Relaxed structures from a DFT study of Al(CH3)3 adsorbed on Al/Ni-terminated NiAl(110) precovered with 7.5 Cl per nm²

They can include metastable forms and reference structures, such as a clean host or a free molecule. Learned potentials proposed many of the starting structures, and made any amorphous part.

A slab (Al33C3Cl7H9Ni32), relaxed in rev-vdW-DF2 with the first 32 atoms held:
84
Lattice="9.9787 0 0 -3.3262 9.408 0 0 0 25" pbc="T T F"
Ni 0 0 6
Al 2.495 0 6
Ni 4.989 0 6
Al 7.484 0 6
Al -0.832 2.352 6
Ni 1.663 2.352 6
Al 4.158 2.352 6
Ni 6.652 2.352 6
Ni -1.663 4.704 6
Al 0.832 4.704 6
Ni 3.326 4.704 6
Al 5.821 4.704 6
Al -2.495 7.056 6
Ni 0 7.056 6
Al 2.495 7.056 6
Ni 4.989 7.056 6
Al 0.832 1.176 8.037
Ni 3.326 1.176 8.037
Al 5.821 1.176 8.037
Ni 8.316 1.176 8.037
Ni 0 3.528 8.037
Al 2.495 3.528 8.037
Ni 4.989 3.528 8.037
Al 7.484 3.528 8.037
Al -0.832 5.88 8.037
Ni 1.663 5.88 8.037
Al 4.158 5.88 8.037
Ni 6.653 5.88 8.037
Ni -1.663 8.232 8.037
Al 0.832 8.232 8.037
Ni 3.326 8.232 8.037
Al 5.821 8.232 8.037
Al 7.485 0.001 10.014
Al -0.824 2.344 10.005
Al 4.17 2.361 10.03
Al 0.843 4.697 10.008
Al 5.827 4.701 10.005
Al -2.486 7.053 10.011
Al 2.493 7.055 10.02
Al -0.836 9.388 10.028
Ni 4.983 0.013 10.139
Ni 1.666 2.348 10.123
Ni 6.672 2.343 10.13
Ni -1.663 4.704 10.102
Ni 3.347 4.708 10.134
Ni 0.013 7.037 10.13
Ni 4.969 7.07 10.056
Ni -3.317 9.385 10.124
Ni 3.371 1.13 11.9
Ni 8.29 1.202 11.897
Ni 0.05 3.488 11.893
Ni 5.003 3.601 11.928
Ni 1.617 5.893 11.911
Ni 6.651 5.879 11.916
Ni 3.401 8.186 11.918
Ni -1.703 8.186 11.953
Al 0.84 1.156 12.178
Al 5.83 1.178 12.217
Al 2.512 3.525 12.186
Al 7.491 3.534 12.183
Al -0.835 5.864 12.186
Al 4.192 5.887 12.192
Al 0.843 8.226 12.19
Al 5.83 8.199 12.167
Cl 9.14 0.439 13.977
Cl 2.425 1.811 13.978
Cl 5.816 2.795 14.02
Cl -0.897 4.139 13.975
Cl 2.641 5.323 13.992
Cl 2.438 8.77 13.982
Cl -0.849 7.688 14.125
H 6.533 6.047 14.351
H 5.391 7.102 15.243
C 6.188 6.35 15.367
H 5.739 5.451 15.822
Al -2.218 7.038 16.378
H 0.58 0.192 16.461
H 0.101 5.911 16.688
H -1.175 4.697 16.906
C -0.911 5.748 17.097
C -2.229 8.869 17.101
H -1.205 9.24 17.275
H -2.74 8.883 18.079
H -0.827 5.874 18.19

A slab (Al33C3Cl7H9Ni32), relaxed in rev-vdW-DF2 with the first 32 atoms held:
84
Lattice="9.9787 0 0 -3.3262 9.408 0 0 0 25" pbc="T T F"
Ni 0 0 6
Al 2.495 0 6
Ni 4.989 0 6
Al 7.484 0 6
Al -0.832 2.352 6
Ni 1.663 2.352 6
Al 4.158 2.352 6
Ni 6.652 2.352 6
Ni -1.663 4.704 6
Al 0.832 4.704 6
Ni 3.326 4.704 6
Al 5.821 4.704 6
Al -2.495 7.056 6
Ni 0 7.056 6
Al 2.495 7.056 6
Ni 4.989 7.056 6
Al 0.832 1.176 8.037
Ni 3.326 1.176 8.037
Al 5.821 1.176 8.037
Ni 8.316 1.176 8.037
Ni 0 3.528 8.037
Al 2.495 3.528 8.037
Ni 4.989 3.528 8.037
Al 7.484 3.528 8.037
Al -0.832 5.88 8.037
Ni 1.663 5.88 8.037
Al 4.158 5.88 8.037
Ni 6.653 5.88 8.037
Ni -1.663 8.232 8.037
Al 0.832 8.232 8.037
Ni 3.326 8.232 8.037
Al 5.821 8.232 8.037
Al 4.16 2.349 9.979
Al -0.809 2.37 10.043
Al 5.794 4.696 10.028
Al 2.472 7.043 9.984
Al 7.475 7.061 10.024
Al 4.198 9.391 10.007
Al 2.485 0.022 10.054
Ni 5.008 0.002 10.055
Ni 6.678 2.351 10.077
Al 0.818 4.697 10.059
Ni 3.302 4.673 10.128
Ni 8.29 4.719 10.112
Ni 4.958 7.04 10.122
Ni -0.012 7.056 10.085
Ni 0.046 0.042 10.166
Ni 1.672 2.369 10.189
Ni 8.315 1.19 11.918
Ni 3.38 1.25 11.926
Ni 4.923 3.458 11.923
Ni 1.663 5.913 11.945
Ni 6.631 5.857 11.925
Ni 3.298 8.169 11.878
Al 5.908 1.124 12.015
Ni -0.012 3.537 12.007
Ni -1.694 8.214 11.97
Al 0.758 8.314 12.037
Al 7.444 3.541 12.105
Al 4.151 5.831 12.136
Al -0.813 5.864 12.135
Al 5.828 8.227 12.107
Al 0.908 1.162 12.343
Al 2.413 3.614 12.304
Cl 1.951 7.484 13.832
Cl 4.92 1.941 13.897
Cl 5.415 5.843 14.043
Cl -1.324 7.099 14.032
Cl 4.941 9.304 13.953
Cl 8.61 3.554 14.076
C 1.161 1.095 14.405
H 2.249 1.268 14.424
H 0.482 1.923 14.668
Cl 2.417 4.016 14.808
H 0.883 0.139 14.856
Al 1.866 2.3 16.245
H 3.82 0.58 16.35
H -0.356 3.529 16.79
C 3.435 1.393 16.985
H 4.266 2.099 17.148
C 0.323 2.84 17.313
H -0.266 1.96 17.622
H 3.18 0.955 17.964
H 0.662 3.34 18.235

A slab (Al33C3Cl7H9Ni32), relaxed in rev-vdW-DF2 with the first 32 atoms held:
84
Lattice="9.9787 0 0 -3.3262 9.408 0 0 0 25" pbc="T T F"
Ni 0 0 6
Al 2.495 0 6
Ni 4.989 0 6
Al 7.484 0 6
Al -0.832 2.352 6
Ni 1.663 2.352 6
Al 4.158 2.352 6
Ni 6.652 2.352 6
Ni -1.663 4.704 6
Al 0.832 4.704 6
Ni 3.326 4.704 6
Al 5.821 4.704 6
Al -2.495 7.056 6
Ni 0 7.056 6
Al 2.495 7.056 6
Ni 4.989 7.056 6
Al 0.832 1.176 8.037
Ni 3.326 1.176 8.037
Al 5.821 1.176 8.037
Ni 8.316 1.176 8.037
Ni 0 3.528 8.037
Al 2.495 3.528 8.037
Ni 4.989 3.528 8.037
Al 7.484 3.528 8.037
Al -0.832 5.88 8.037
Ni 1.663 5.88 8.037
Al 4.158 5.88 8.037
Ni 6.653 5.88 8.037
Ni -1.663 8.232 8.037
Al 0.832 8.232 8.037
Ni 3.326 8.232 8.037
Al 5.821 8.232 8.037
Al 7.48 0.01 10.021
Al 4.136 2.341 10.003
Al 9.13 2.33 10
Al 0.838 4.676 9.993
Al 5.833 4.752 9.992
Al 2.507 7.07 9.996
Ni 4.987 0.004 10.13
Ni 6.618 2.35 10.101
Ni -1.668 4.723 10.067
Ni 3.334 4.697 10.087
Ni 0.017 7.043 10.099
Al -2.466 7.105 10.075
Ni 5.032 7.119 10.142
Al -0.863 9.361 10.084
Ni 1.626 2.284 10.156
Ni -3.321 9.401 10.257
Ni 5.02 3.568 11.828
Ni 8.346 1.138 11.919
Ni 3.295 1.162 11.914
Ni 0.012 3.47 11.861
Ni 1.646 5.888 11.86
Ni 3.359 8.215 11.936
Ni 6.737 5.952 11.966
Al 2.492 3.505 12.112
Al 7.518 3.512 12.057
Al -0.808 5.851 12.094
Al 4.135 5.905 12.06
Al 0.835 8.207 12.127
Al 5.797 1.208 12.184
Ni -1.605 8.131 12.299
Al 0.838 1.159 12.4
Al 5.798 8.249 12.367
Cl 5.48 4.923 13.791
Cl 4.147 1.85 13.931
Cl 7.36 1.86 13.923
Cl -0.775 4.429 13.915
Cl 2.335 4.941 13.934
Cl 2.264 8.316 13.992
Al 7.28 7.056 14.259
C -0.967 8.293 14.346
H 4.932 9.027 14.295
H -0.397 9.222 14.27
Cl 0.782 1.625 14.565
C 5.569 8.193 14.621
H -0.295 7.517 14.745
H 4.895 7.437 15.049
H -1.658 8.595 15.168
H 6.143 8.675 15.435
H 7.142 5.077 15.995
C 7.51 6.111 15.98
H -1.412 6.089 16.287
H 6.956 6.669 16.755

A slab (Al33C3Cl7H9Ni32), relaxed in rev-vdW-DF2 with the first 32 atoms held:
84
Lattice="9.9787 0 0 -3.3262 9.408 0 0 0 25" pbc="T T F"
Ni 0 0 6
Al 2.495 0 6
Ni 4.989 0 6
Al 7.484 0 6
Al -0.832 2.352 6
Ni 1.663 2.352 6
Al 4.158 2.352 6
Ni 6.652 2.352 6
Ni -1.663 4.704 6
Al 0.832 4.704 6
Ni 3.326 4.704 6
Al 5.821 4.704 6
Al -2.495 7.056 6
Ni 0 7.056 6
Al 2.495 7.056 6
Ni 4.989 7.056 6
Al 0.832 1.176 8.037
Ni 3.326 1.176 8.037
Al 5.821 1.176 8.037
Ni 8.316 1.176 8.037
Ni 0 3.528 8.037
Al 2.495 3.528 8.037
Ni 4.989 3.528 8.037
Al 7.484 3.528 8.037
Al -0.832 5.88 8.037
Ni 1.663 5.88 8.037
Al 4.158 5.88 8.037
Ni 6.653 5.88 8.037
Ni -1.663 8.232 8.037
Al 0.832 8.232 8.037
Ni 3.326 8.232 8.037
Al 5.821 8.232 8.037
Al 7.485 0.001 10.02
Al -0.821 2.344 10.008
Al 4.175 2.362 10.027
Al 0.842 4.699 10.005
Al 5.827 4.697 10.011
Al -2.489 7.051 10.005
Al 2.495 7.054 10.014
Al -0.836 9.393 10.029
Ni 4.975 0.001 10.14
Ni 6.674 2.345 10.13
Ni 1.669 2.35 10.123
Ni -1.662 4.704 10.102
Ni 3.352 4.703 10.124
Ni 0.016 7.04 10.131
Ni 4.969 7.07 10.055
Ni 6.656 9.386 10.134
Ni 3.385 1.148 11.9
Ni 8.289 1.213 11.911
Ni 0.055 3.494 11.894
Ni 1.631 5.894 11.898
Ni 6.654 5.88 11.915
Ni -1.727 8.194 11.928
Ni 3.395 8.176 11.918
Ni 5.02 3.581 11.951
Al 0.841 1.16 12.186
Al 5.832 1.167 12.192
Al 2.517 3.526 12.178
Al 7.498 3.536 12.184
Al -0.834 5.871 12.183
Al 4.193 5.882 12.169
Al 0.833 8.222 12.218
Al 5.826 8.196 12.192
Cl 9.166 0.436 13.992
Cl 2.427 1.812 13.977
Cl -0.877 4.168 13.974
Cl 2.634 5.346 13.977
Cl -0.698 7.695 14.021
Cl 2.523 8.884 13.982
Cl 5.773 2.933 14.121
H 6.451 5.929 14.365
H 5.081 6.651 15.266
C 6.055 6.146 15.384
H 6.755 6.865 15.841
Al 5.931 4.429 16.385
H 3.339 4.069 16.463
H 7.763 2.614 16.676
H 8.486 4.218 16.908
C 7.582 3.618 17.095
C 4.2 3.819 17.101
H 4.194 2.729 17.262
H 4.015 4.285 18.084
H 7.494 3.486 18.187

A slab (Al33C3Cl7H9Ni32), relaxed in rev-vdW-DF2 with the first 32 atoms held:
84
Lattice="9.9787 0 0 -3.3262 9.408 0 0 0 25" pbc="T T F"
Ni 0 0 6
Al 2.495 0 6
Ni 4.989 0 6
Al 7.484 0 6
Al -0.832 2.352 6
Ni 1.663 2.352 6
Al 4.158 2.352 6
Ni 6.652 2.352 6
Ni -1.663 4.704 6
Al 0.832 4.704 6
Ni 3.326 4.704 6
Al 5.821 4.704 6
Al -2.495 7.056 6
Ni 0 7.056 6
Al 2.495 7.056 6
Ni 4.989 7.056 6
Al 0.832 1.176 8.037
Ni 3.326 1.176 8.037
Al 5.821 1.176 8.037
Ni 8.316 1.176 8.037
Ni 0 3.528 8.037
Al 2.495 3.528 8.037
Ni 4.989 3.528 8.037
Al 7.484 3.528 8.037
Al -0.832 5.88 8.037
Ni 1.663 5.88 8.037
Al 4.158 5.88 8.037
Ni 6.653 5.88 8.037
Ni -1.663 8.232 8.037
Al 0.832 8.232 8.037
Ni 3.326 8.232 8.037
Al 5.821 8.232 8.037
Al 7.483 0.008 9.986
Al 4.165 2.368 9.964
Al 9.143 2.354 10.018
Al 0.821 4.701 10.014
Al 2.468 7.046 9.999
Al -0.856 9.357 10.026
Ni 4.974 0.003 10.071
Ni 1.671 2.36 10.075
Ni 6.676 2.397 10.131
Ni 3.337 4.725 10.124
Al 5.848 4.74 10.06
Al -2.479 7.063 10.103
Ni 4.987 7.056 10.131
Ni 6.656 9.387 10.089
Ni -1.661 4.72 10.227
Ni -0.046 7.006 10.161
Ni 3.313 1.181 11.806
Ni 3.347 8.192 11.839
Ni 8.29 1.149 11.891
Ni 4.976 3.508 11.866
Ni -0.046 3.551 11.919
Ni 1.588 5.9 11.929
Al 0.83 1.186 12.056
Al 5.827 1.157 12.07
Al 2.447 3.551 12.109
Ni 6.708 5.943 12.075
Al 0.827 8.241 12.086
Al 5.848 8.244 12.114
Al 4.143 5.899 12.205
Al 7.465 3.5 12.306
Ni -1.626 8.289 12.256
Al -0.82 5.872 12.407
Cl 3.904 2.691 13.784
Cl 0.686 2.614 13.934
Cl 2.166 9.005 13.926
H 2.836 0.477 14.011
Cl 2.506 5.648 14.003
Cl 5.353 9.385 14.012
Cl 5.641 5.775 14.184
C -1.158 9.035 14.181
H -0.078 4.932 14.258
Cl 7.247 2.934 14.44
Al -2.252 7.105 14.373
C -0.747 5.704 14.665
H 1.328 0.048 14.754
H -0.546 8.411 14.862
H -1.416 5.113 15.313
H -0.089 6.336 15.284
C 7.214 7.455 16.246
H 6.364 8.148 16.335
H 6.923 6.511 16.733
H -1.922 7.88 16.816

A slab (Al33C3Cl7H9Ni32), relaxed in rev-vdW-DF2 with the first 32 atoms held:
84
Lattice="9.9787 0 0 -3.3262 9.408 0 0 0 25" pbc="T T F"
Ni 0 0 6
Al 2.495 0 6
Ni 4.989 0 6
Al 7.484 0 6
Al -0.832 2.352 6
Ni 1.663 2.352 6
Al 4.158 2.352 6
Ni 6.652 2.352 6
Ni -1.663 4.704 6
Al 0.832 4.704 6
Ni 3.326 4.704 6
Al 5.821 4.704 6
Al -2.495 7.056 6
Ni 0 7.056 6
Al 2.495 7.056 6
Ni 4.989 7.056 6
Al 0.832 1.176 8.037
Ni 3.326 1.176 8.037
Al 5.821 1.176 8.037
Ni 8.316 1.176 8.037
Ni 0 3.528 8.037
Al 2.495 3.528 8.037
Ni 4.989 3.528 8.037
Al 7.484 3.528 8.037
Al -0.832 5.88 8.037
Ni 1.663 5.88 8.037
Al 4.158 5.88 8.037
Ni 6.653 5.88 8.037
Ni -1.663 8.232 8.037
Al 0.832 8.232 8.037
Ni 3.326 8.232 8.037
Al 5.821 8.232 8.037
Al 7.474 0.004 10.011
Al 9.147 2.348 10.017
Al 4.161 2.373 10.022
Ni -1.64 4.686 10.05
Al 0.835 4.707 10.021
Al 5.813 4.709 10.003
Al 2.483 7.062 10.01
Al 7.473 7.06 10.002
Al -0.847 9.402 10.025
Ni 4.989 0.011 10.112
Ni 9.957 0.008 10.137
Ni 1.674 2.348 10.146
Ni 6.647 2.379 10.125
Ni 3.311 4.723 10.138
Ni -0.03 7.048 10.125
Ni 4.986 7.052 10.11
Ni 8.33 1.146 11.901
Ni 3.28 1.221 11.89
Ni -0.076 3.58 11.915
Ni 5.048 3.564 11.927
Ni 1.683 5.887 11.914
Ni 6.647 5.882 11.905
Ni -1.676 8.157 11.925
Ni 3.27 8.259 11.908
Al 0.809 8.25 12.147
Al 0.823 1.173 12.216
Al 5.813 1.196 12.175
Al 2.49 3.542 12.221
Al 7.473 3.569 12.186
Al -0.872 5.873 12.19
Al 4.16 5.889 12.205
Al 5.809 8.224 12.198
Cl 4.21 0.504 13.968
Cl 7.468 1.918 13.995
Cl 0.828 2.914 13.968
Cl 4.038 4.09 14.025
Cl 4.209 7.603 14.002
Cl -2.521 8.93 14.01
Cl 0.619 6.328 14.074
H 7.313 5.995 14.549
H 7.094 4.532 15.54
C 7.34 5.605 15.587
H 6.514 6.112 16.118
H -0.848 8.561 16.399
Al -0.895 5.951 16.47
H -0.176 3.458 16.769
H 1.231 4.536 16.933
C -0.439 7.775 17.052
H 0.65 7.926 17.12
C 0.156 4.434 17.155
H -0.847 7.958 18.062
H 0.07 4.393 18.255
